Relaxed structures: P63/mmc MnAs(10-10) on Pm-3m ScPt3(100)

3 cells of MnAs(10-10) on 4 of ScPt3(100), with [0001] along [011]; the film is strained by +0.3% and −1.2% in the plane and +0.5% along its normal. The learned potential PET-MAD placed the film on the substrate, for up to three pairs of terminations. DFT then relaxed up to 6 Å on each side of the interface, with the rest of the substrate held and the rest of the film rigid, and the same atoms of each slab alone.

The interface (24 As, 24 Mn, 36 Pt and 12 Sc atoms), relaxed in r2SCAN+rVV10:
96
Lattice="3.9734 3.9734 0 -7.9469 7.9469 0 0 0 38.4" pbc="T T F"
Sc 0 3.972 7.437
Sc -7.946 7.946 7.437
Sc -3.973 7.946 7.437
Sc 0 7.946 7.437
Pt 1.984 1.986 7.513
Pt -1.99 5.959 7.513
Pt 1.984 5.959 7.513
Pt -1.99 9.933 7.513
Pt 0.001 1.986 9.458
Pt -1.987 3.974 9.458
Pt 1.986 3.974 9.458
Pt -3.973 5.959 9.458
Pt 0.001 5.96 9.458
Pt -5.961 7.948 9.458
Pt -1.987 7.948 9.458
Pt -3.973 9.933 9.458
Pt -1.987 1.988 11.455
Pt 1.987 1.988 11.455
Sc -0.002 3.972 11.454
Sc 3.971 3.972 11.454
Pt -5.96 5.961 11.455
Pt -1.987 5.961 11.455
Sc -3.975 7.945 11.454
Sc -0.002 7.945 11.454
Pt -0.007 2 13.445
Pt -1.975 3.968 13.444
Pt 1.972 3.98 13.445
Pt 0.005 5.948 13.444
Pt -3.965 5.959 13.424
Pt -1.987 7.938 13.424
Pt -5.962 7.957 13.423
Pt -3.984 9.934 13.423
Pt 1.967 2.005 15.422
Sc 3.969 3.976 15.381
Pt -1.971 5.943 15.42
Sc -3.976 7.947 15.406
Sc 0.001 7.944 15.387
Pt -1.989 9.934 15.365
Sc -0.002 3.975 15.485
Pt 1.983 5.962 15.465
Pt -4.051 5.96 17.358
Pt -5.964 7.871 17.359
Pt -1.989 8.022 17.359
Pt -3.9 9.935 17.36
Pt 0.01 1.908 17.461
Pt -2.062 3.987 17.468
Pt 2.065 3.963 17.462
Pt -0.014 6.035 17.469
As 0.015 3.956 18.969
As -2.519 6.49 19.128
As -5.369 9.34 19.158
Mn -4.949 6.916 19.922
Mn -2.947 8.917 19.925
Mn 0.293 1.687 20.142
Mn 2.282 3.675 20.144
Mn -2.242 4.22 20.158
Mn -0.252 6.211 20.159
As -0.632 8.575 21.096
As -3.298 11.241 21.092
As 2.009 5.933 21.201
As -3.952 7.92 22.159
As 1.334 2.634 22.28
As -1.293 5.261 22.287
Mn -0.972 2.953 23.345
Mn 1.015 4.941 23.344
Mn -3.634 5.613 23.276
Mn -1.645 7.602 23.276
Mn -6.261 8.24 23.273
Mn -4.272 10.229 23.273
As 3.332 4.61 24.381
As 0.683 7.259 24.381
As -1.966 9.908 24.381
As 0.02 3.947 25.465
As -2.628 6.596 25.465
As -5.277 9.245 25.465
Mn 0.352 1.63 26.549
Mn 2.338 3.616 26.549
Mn -2.297 4.279 26.549
Mn -0.311 6.265 26.549
Mn -4.946 6.927 26.549
Mn -2.96 8.914 26.549
As 2.007 5.934 27.633
As -0.642 8.583 27.633
As -3.291 11.232 27.633
As 1.345 2.623 28.716
As -1.304 5.272 28.716
As -3.953 7.921 28.716
Mn -0.973 2.954 29.8
Mn 1.014 4.941 29.8
Mn -3.622 5.603 29.8
Mn -1.635 7.59 29.8
Mn -6.271 8.252 29.8
Mn -4.284 10.239 29.8
As 3.332 4.61 30.884
As 0.683 7.259 30.884
As -1.966 9.908 30.884

The strained slab of P63/mmc MnAs(10-10) alone (24 As and 24 Mn atoms), relaxed in r2SCAN+rVV10:
48
Lattice="3.9734 3.9734 0 -7.9469 7.9469 0 0 0 25.6" pbc="T T F"
As 0.016 3.952 6.877
As -2.633 6.601 6.877
As -5.282 9.25 6.877
Mn 0.386 1.672 7.977
Mn 2.296 3.582 7.977
Mn -2.263 4.321 7.977
Mn -0.353 6.231 7.977
Mn -4.912 6.97 7.977
Mn -3.002 8.88 7.977
As 2.003 5.939 8.935
As -0.646 8.588 8.935
As -3.295 11.237 8.935
As 1.341 2.627 10.16
As -1.308 5.276 10.16
As -3.957 7.925 10.16
Mn -0.982 2.953 11.17
Mn 1.015 4.95 11.17
Mn -3.631 5.602 11.17
Mn -1.634 7.599 11.17
Mn -6.28 8.251 11.17
Mn -4.283 10.248 11.17
As 3.327 4.614 12.258
As 0.678 7.263 12.258
As -1.971 9.912 12.258
As 0.016 3.952 13.342
As -2.633 6.601 13.342
As -5.282 9.25 13.342
Mn 0.347 1.634 14.426
Mn 2.334 3.621 14.426
Mn -2.302 4.283 14.426
Mn -0.315 6.27 14.426
Mn -4.951 6.932 14.426
Mn -2.964 8.919 14.426
As 2.003 5.939 15.51
As -0.646 8.588 15.51
As -3.295 11.236 15.51
As 1.341 2.627 16.593
As -1.308 5.276 16.593
As -3.957 7.925 16.593
Mn -0.977 2.958 17.677
Mn 1.009 4.945 17.677
Mn -3.626 5.607 17.677
Mn -1.639 7.594 17.677
Mn -6.275 8.256 17.677
Mn -4.288 10.243 17.677
As 3.327 4.614 18.761
As 0.678 7.263 18.761
As -1.971 9.912 18.761

The interface (24 As, 24 Mn, 36 Pt and 12 Sc atoms), relaxed in r2SCAN+rVV10:
96
Lattice="3.9734 3.9734 0 -7.9469 7.9469 0 0 0 38.4" pbc="T T F"
Pt 0 1.985 7.404
Pt -1.988 3.972 7.404
Pt 1.986 3.972 7.404
Pt -3.973 5.959 7.404
Pt 0 5.959 7.404
Pt -5.961 7.945 7.404
Pt -1.988 7.945 7.404
Pt -3.973 9.932 7.404
Pt -1.987 1.986 9.32
Pt 1.986 1.986 9.32
Sc -3.971 3.973 9.258
Sc 0.002 3.973 9.258
Pt -5.961 5.96 9.32
Pt -1.987 5.96 9.32
Sc -7.945 7.947 9.258
Sc -3.971 7.947 9.258
Pt 0 1.986 11.283
Pt -1.987 3.973 11.283
Pt 1.986 3.973 11.283
Pt -3.974 5.959 11.283
Pt 0 5.959 11.283
Pt -5.961 7.946 11.283
Pt -1.987 7.946 11.283
Pt -3.974 9.933 11.283
Sc 0.004 0.009 13.242
Sc -3.965 3.976 13.242
Sc -0.004 3.969 13.244
Sc -3.979 7.941 13.238
Pt -1.986 1.987 13.251
Pt 1.991 1.999 13.257
Pt -1.975 5.963 13.256
Pt -2 9.919 13.25
Pt -3.971 5.955 15.219
Pt -5.965 7.95 15.217
Pt -0.003 1.995 15.257
Pt -1.979 3.969 15.256
Pt 1.984 3.991 15.254
Pt 0.016 5.956 15.251
Pt -1.981 7.94 15.25
Pt -3.978 9.939 15.251
Sc -3.914 8.002 17.147
Sc 0.028 3.993 17.177
Pt -5.94 5.986 17.198
Pt -2.007 5.989 17.232
Sc -0.058 7.906 17.163
Pt -5.924 9.908 17.231
Sc -4.018 11.868 17.166
Pt 1.975 5.956 17.321
As 0.475 1.799 19.128
As -2.151 4.401 19.11
As -5.079 6.806 19.28
Mn -2.55 6.778 19.932
Mn -5.108 9.335 19.944
Mn -1.925 2.006 19.998
Mn 0.08 4.025 20.319
Mn -4.423 4.668 20.345
Mn -7.218 7.461 20.339
As 2.399 3.692 21.196
As -0.245 6.339 21.195
As -2.855 9.029 21.184
As -0.96 2.978 22.322
As -3.435 5.799 22.314
As -6.09 8.446 22.315
Mn -0.517 0.723 23.36
Mn 1.421 2.759 23.378
Mn -3.215 3.422 23.359
Mn -1.178 5.36 23.377
Mn -5.809 6.075 23.355
Mn -3.822 8.064 23.382
As 1.126 5.064 24.444
As -1.523 7.713 24.444
As -4.172 10.362 24.444
As 0.464 1.753 25.528
As -2.185 4.402 25.528
As -4.834 7.051 25.528
Mn -1.854 2.084 26.612
Mn 0.132 4.071 26.612
Mn -4.503 4.733 26.612
Mn -2.517 6.72 26.612
Mn -7.152 7.382 26.612
Mn -5.166 9.369 26.612
As 2.45 3.74 27.695
As -0.199 6.389 27.695
As -2.848 9.037 27.695
As -0.861 3.077 28.779
As -3.51 5.726 28.779
As -6.159 8.375 28.779
Mn -0.53 0.76 29.863
Mn 1.457 2.746 29.863
Mn -3.179 3.408 29.863
Mn -1.192 5.395 29.863
Mn -5.828 6.057 29.863
Mn -3.841 8.044 29.863
As 1.126 5.064 30.947
As -1.523 7.713 30.947
As -4.172 10.362 30.947
